Relaxed structures: Pnma Ca2Si(011) on P21/c Sr2B2O5(001)

1 cell of Ca2Si(011) on 2 of Sr2B2O5(001), with [100] along [100]; the film is strained by +4.6% and +1.8% in the plane and −1.8% along its normal. The learned potential PET-MAD placed the film on the substrate, for up to three pairs of terminations. DFT then relaxed up to 6 Å on each side of the interface, with the rest of the substrate held and the rest of the film rigid, and the same atoms of each slab alone.

The interface (32 B, 48 Ca, 80 O, 24 Si and 32 Sr atoms), relaxed in r2SCAN+rVV10:
216
Lattice="0 7.7226 0 -10.6707 0 0 0 0 60.48" pbc="T T F"
O -6.015 6.994 6.739
O -0.68 6.994 6.739
Sr -7.572 1.355 7.002
Sr -2.236 1.355 7.002
O -9.163 3.147 7.022
O -3.828 3.147 7.022
O -6.235 3.324 7.197
O -0.899 3.324 7.197
Sr -7.756 5.225 7.254
Sr -2.421 5.225 7.254
B -10.313 3.571 7.586
B -4.978 3.571 7.586
B -10.531 7.442 7.709
B -5.195 7.442 7.709
O -9.176 7.328 7.83
O -3.841 7.328 7.83
O -5.945 0.465 8.716
O -0.61 0.465 8.716
O -10.067 4.434 8.738
O -4.731 4.434 8.738
O -6.892 5.241 9.571
O -1.557 5.241 9.571
B -5.539 5.141 9.689
B -0.204 5.141 9.689
B -5.726 1.266 9.86
B -0.39 1.266 9.86
Sr -8.262 7.31 10.283
Sr -2.927 7.31 10.283
O -9.854 1.459 10.43
O -4.519 1.459 10.43
O -6.878 1.725 10.421
O -1.542 1.725 10.421
Sr -8.479 3.531 10.623
Sr -3.144 3.531 10.623
O -10.134 5.647 10.716
O -4.799 5.647 10.716
O -7.495 7.284 12.64
O -2.16 7.284 12.64
Sr -5.817 1.72 12.732
Sr -0.482 1.72 12.732
O -7.184 3.795 12.887
O -1.849 3.795 12.887
O -9.539 3.505 12.964
O -4.203 3.505 12.964
Sr -5.576 5.646 13.068
Sr -0.241 5.646 13.068
B -8.374 3.959 13.504
B -3.039 3.959 13.504
B -8.251 0.102 13.636
B -2.915 0.102 13.636
O -9.598 0.01 13.774
O -4.263 0.01 13.774
O -7.451 0.867 14.558
O -2.116 0.867 14.558
O -8.555 4.722 14.69
O -3.22 4.722 14.69
O -6.408 5.579 15.474
O -1.073 5.579 15.474
B -7.755 5.487 15.612
B -2.42 5.487 15.612
B -7.631 1.631 15.744
B -2.296 1.631 15.744
Sr -10.429 7.666 16.181
Sr -5.094 7.666 16.181
O -6.467 2.085 16.284
O -1.132 2.085 16.284
O -8.822 1.794 16.361
O -3.486 1.794 16.361
Sr -10.189 3.87 16.516
Sr -4.854 3.87 16.516
O -8.511 6.029 16.608
O -3.176 6.029 16.608
O -5.843 7.639 18.542
O -0.508 7.639 18.542
Sr -7.521 2.075 18.633
Sr -2.186 2.075 18.633
O -6.154 4.151 18.788
O -0.819 4.151 18.788
O -9.135 3.86 18.865
O -3.8 3.86 18.865
Sr -7.762 6.001 18.969
Sr -2.426 6.001 18.969
B -10.299 4.314 19.405
B -4.964 4.314 19.405
B -10.423 0.458 19.537
B -5.088 0.458 19.537
O -9.076 0.366 19.675
O -3.74 0.366 19.675
O -5.887 1.223 20.46
O -0.552 1.223 20.46
O -10.119 5.078 20.591
O -4.783 5.078 20.591
O -6.93 5.935 21.376
O -1.595 5.935 21.376
B -5.583 5.843 21.514
B -0.248 5.843 21.514
B -5.707 1.986 21.646
B -0.371 1.986 21.646
Sr -8.244 0.299 22.082
Sr -2.909 0.299 22.082
O -6.871 2.441 22.186
O -1.536 2.441 22.186
O -9.852 2.15 22.263
O -4.517 2.15 22.263
Sr -8.485 4.225 22.418
Sr -3.149 4.225 22.418
O -10.163 6.384 22.509
O -4.827 6.384 22.509
O -2.17 0.357 24.455
Sr -0.505 2.365 24.532
O -7.495 0.462 24.596
Sr -5.799 2.431 24.564
O -9.61 4.151 24.637
O -7.245 4.439 24.59
O -1.8 4.509 24.674
Sr -5.65 6.299 24.832
Sr -0.229 6.466 24.841
O -4.157 4.263 24.896
B -8.46 4.643 25.154
B -2.927 4.509 25.429
B -2.96 0.852 25.463
O -4.305 0.639 25.556
B -8.248 0.927 25.642
O -9.585 0.801 25.79
O -8.691 5.541 26.199
O -2.247 1.72 26.357
O -7.438 1.607 26.662
O -2.83 4.832 26.821
O -1.195 6.579 27.12
O -6.484 5.889 27.151
B -7.833 5.91 27.285
B -2.458 6.147 27.358
B -2.436 2.015 27.746
Sr -0.079 4.454 27.701
Sr -5.472 0.361 27.849
B -7.681 2.469 27.819
O -8.89 2.996 28.049
O -3.431 6.707 28.089
O -3.658 1.965 28.311
Sr -10.169 0.435 28.369
O -1.278 2.308 28.448
O -8.573 6.241 28.363
O -6.59 2.632 28.635
Sr -4.667 4.407 28.63
Ca -8.265 4.635 29.987
Ca -3.03 0.182 30.051
Ca -0.934 3.028 30.768
Ca -6.218 1.834 30.887
Si -0.583 6.053 30.877
Si -5.832 6.486 31.027
Si -8.84 2.505 32.11
Si -3.467 2.338 32.161
Ca -8.641 7.223 32.164
Ca -3.27 5.331 32.26
Ca -1.265 0.58 33.404
Ca -6.613 4.324 33.397
Ca -5.206 0.314 33.882
Ca -10.565 4.496 33.855
Ca -8.521 1.659 34.959
Ca -3.196 3.171 34.993
Si -8.3 6.299 35.154
Si -2.969 6.263 35.151
Si -5.847 2.425 36.228
Si -0.522 2.393 36.228
Ca -5.623 5.521 36.441
Ca -0.281 7.021 36.443
Ca -3.551 0.628 37.484
Ca -8.896 4.197 37.486
Ca -7.635 0.338 38.061
Ca -2.303 4.497 38.058
Ca -0.237 1.672 39.105
Ca -5.571 3.171 39.102
Si -5.339 6.263 39.316
Si 0 6.299 39.319
Si -8.217 2.425 40.393
Si -2.893 2.393 40.393
Ca -7.994 5.521 40.606
Ca -2.652 7.021 40.608
Ca -5.921 0.628 41.649
Ca -0.596 4.197 41.651
Ca -10.006 0.338 42.226
Ca -4.673 4.497 42.223
Ca -2.607 1.672 43.27
Ca -7.942 3.171 43.267
Si -7.71 6.263 43.481
Si -2.37 6.299 43.484
Si -10.588 2.425 44.558
Si -5.263 2.393 44.558
Ca -10.364 5.521 44.77
Ca -5.023 7.021 44.773
Ca -8.292 0.628 45.814
Ca -2.967 4.197 45.816
Ca -1.706 0.338 46.391
Ca -7.044 4.497 46.388
Ca -4.978 1.672 47.434
Ca -10.312 3.171 47.432
Si -10.081 6.263 47.646
Si -4.741 6.299 47.649
Si -7.634 2.393 48.723
Si -2.288 2.425 48.723
Ca -2.064 5.521 48.936
Ca -7.393 7.021 48.938
Ca -0.048 0.68 50.01
Ca -5.393 4.145 50.023
Ca -3.939 0.526 50.475
Ca -9.277 4.297 50.479
Ca -7.258 1.292 51.702
Ca -1.92 3.526 51.702
Si -7.255 6.055 51.813
Si -1.919 6.491 51.808
Si -10.009 2.204 52.797
Si -4.67 2.615 52.801
Ca -4.529 5.635 53.076
Ca -9.87 6.91 53.075
Ca -2.186 1.05 53.737
Ca -7.523 3.768 53.74

The strained slab of Pnma Ca2Si(011) alone (48 Ca and 24 Si atoms), relaxed in r2SCAN+rVV10:
72
Lattice="0 7.7226 0 -10.6707 0 0 0 0 38.4" pbc="T T F"
Ca -8.381 4.913 7.424
Ca -3.046 7.601 7.424
Ca -6.043 1.77 8.051
Ca -0.707 3.02 8.053
Si -0.53 6.049 8.377
Si -5.866 6.463 8.375
Si -3.314 2.168 9.313
Si -8.648 2.624 9.315
Ca -3.285 5.136 9.451
Ca -8.619 7.377 9.453
Ca -1.264 0.427 10.656
Ca -6.596 4.362 10.655
Ca -5.167 0.271 11.122
Ca -10.5 4.521 11.121
Ca -8.464 1.674 12.215
Ca -3.129 3.118 12.212
Si -2.921 6.243 12.412
Si -8.252 6.279 12.414
Si -5.799 2.406 13.489
Si -0.474 2.374 13.489
Ca -5.575 5.501 13.701
Ca -0.234 7.002 13.704
Ca -3.503 0.609 14.744
Ca -8.848 4.178 14.747
Ca -7.587 0.318 15.321
Ca -2.255 4.477 15.319
Ca -0.189 1.653 16.365
Ca -5.523 3.152 16.363
Si -5.292 6.243 16.577
Si -10.623 6.279 16.579
Si -8.169 2.406 17.653
Si -2.845 2.374 17.654
Ca -7.946 5.501 17.866
Ca -2.604 7.002 17.868
Ca -5.874 0.609 18.909
Ca -0.548 4.178 18.912
Ca -9.958 0.318 19.486
Ca -4.625 4.477 19.484
Ca -2.559 1.653 20.53
Ca -7.894 3.152 20.527
Si -7.662 6.243 20.742
Si -2.323 6.279 20.744
Si -10.54 2.406 21.818
Si -5.215 2.374 21.819
Ca -10.316 5.501 22.031
Ca -4.975 7.002 22.033
Ca -8.244 0.609 23.074
Ca -2.919 4.178 23.077
Ca -6.996 4.477 23.648
Ca -1.658 0.318 23.651
Ca -4.93 1.653 24.695
Ca -10.265 3.152 24.692
Si -10.033 6.243 24.907
Si -4.693 6.279 24.909
Si -7.586 2.374 25.984
Si -2.24 2.406 25.983
Ca -2.017 5.501 26.196
Ca -7.346 7.002 26.198
Ca 0 0.66 27.27
Ca -5.345 4.125 27.283
Ca -3.892 0.507 27.736
Ca -9.229 4.278 27.74
Ca -7.21 1.272 28.963
Ca -1.872 3.506 28.962
Si -7.207 6.036 29.074
Si -1.871 6.471 29.069
Si -9.961 2.184 30.058
Si -4.622 2.595 30.061
Ca -4.482 5.615 30.337
Ca -9.823 6.891 30.335
Ca -2.138 1.03 30.998
Ca -7.475 3.748 31
